Relaxed structures: Fm-3m KH(100) on P4mm BaTiO3(100)

1 cell of KH(100) on 1 of BaTiO3(100), with [01-1] along [010]; the film is strained by +1.6% and +0.0% in the plane and +0.0% along its normal. The learned potential PET-MAD placed the film on the substrate, for up to three pairs of terminations. DFT then relaxed up to 6 Å on each side of the interface, with the rest of the substrate held and the rest of the film rigid, and the same atoms of each slab alone.

The interface (5 Ba, 7 H, 7 K, 15 O and 5 Ti atoms), relaxed in r2SCAN+rVV10:
39
Lattice="3.9762 0 0 0 4.0379 0 0 0 50.4" pbc="T T F"
O 1.981 1.968 6.94
Ba 0.01 0.02 6.985
Ti 2.004 2.074 8.833
O 1.986 3.969 8.843
O 3.968 1.98 8.85
Ba 0.004 0.014 10.89
O 1.986 1.972 10.88
O 0 1.974 12.85
Ti 1.988 2.087 12.85
O 1.988 3.953 12.85
Ba 0 0.013 14.838
O 1.988 1.974 14.838
O 0 1.974 16.827
Ti 1.988 2.087 16.827
O 1.988 3.953 16.827
Ba 0 0.013 18.815
O 1.988 1.974 18.815
O 0.036 1.975 20.802
Ti 1.932 2.096 20.797
O 1.998 3.946 20.802
Ba 3.95 0.02 22.812
O 2.014 1.961 22.783
Ti 1.898 2.115 24.739
O 0.059 1.972 24.806
O 2 3.928 24.802
K 3.959 0.002 26.663
H 2.016 1.962 26.678
K 1.986 1.998 29.458
H 3.975 4.016 29.48
H 1.989 1.995 32.257
K 0.001 4.014 32.257
K 1.989 1.995 35.07
H 0.001 4.014 35.07
H 1.989 1.995 37.883
K 0.001 4.014 37.883
K 1.998 2.003 40.689
H 3.975 4.017 40.694
H 1.984 1.993 43.455
K 0.001 4.014 43.5

The strained slab of Fm-3m KH(100) alone (7 H and 7 K atoms), relaxed in r2SCAN+rVV10:
14
Lattice="3.9762 0 0 0 4.0379 0 0 0 30.24" pbc="T T F"
H 1.958 1.988 6.744
K 3.95 4.013 6.696
K 1.999 1.995 9.524
H 3.971 4.017 9.513
H 2.003 1.991 12.301
K 0.015 4.01 12.301
K 2.003 1.991 15.114
H 0.015 4.01 15.114
H 2.003 1.991 17.927
K 0.015 4.01 17.927
K 2.013 1.999 20.732
H 0.013 4.013 20.738
H 1.998 1.99 23.498
K 0.015 4.01 23.544

The interface (5 Ba, 7 H, 7 K, 15 O and 5 Ti atoms), relaxed in r2SCAN+rVV10:
39
Lattice="3.9762 0 0 0 4.0379 0 0 0 51.2" pbc="T T F"
O 0.096 1.929 6.881
O 2.035 3.887 6.903
Ti 1.912 2.096 7.013
Ba 3.957 0.009 8.814
O 2.011 1.966 8.893
O 0.048 1.962 10.881
Ti 1.919 2.101 10.898
O 2.007 3.935 10.883
Ba 0 0.013 12.867
O 1.988 1.974 12.867
O 0 1.974 14.855
Ti 1.988 2.087 14.855
O 1.988 3.953 14.855
Ba 0 0.013 16.843
O 1.988 1.974 16.843
O 0 1.974 18.831
Ti 1.988 2.087 18.831
O 1.988 3.953 18.831
Ba 0.003 0.01 20.793
O 1.984 1.973 20.81
O 3.963 1.985 22.821
Ti 2.009 2.072 22.841
O 1.984 3.968 22.824
Ba 0.005 0.006 24.69
O 1.982 1.974 24.76
K 1.992 1.996 27.48
H 0.005 4.013 27.53
H 1.994 1.984 30.301
K 0.005 4.003 30.301
K 2.001 1.976 33.099
H 0.013 3.995 33.099
H 2.001 1.976 35.912
K 0.013 3.995 35.912
K 2.001 1.976 38.725
H 0.013 3.995 38.725
H 1.999 1.979 41.536
K 0.022 4.003 41.531
K 2 1.976 44.342
H 0.007 3.993 44.297
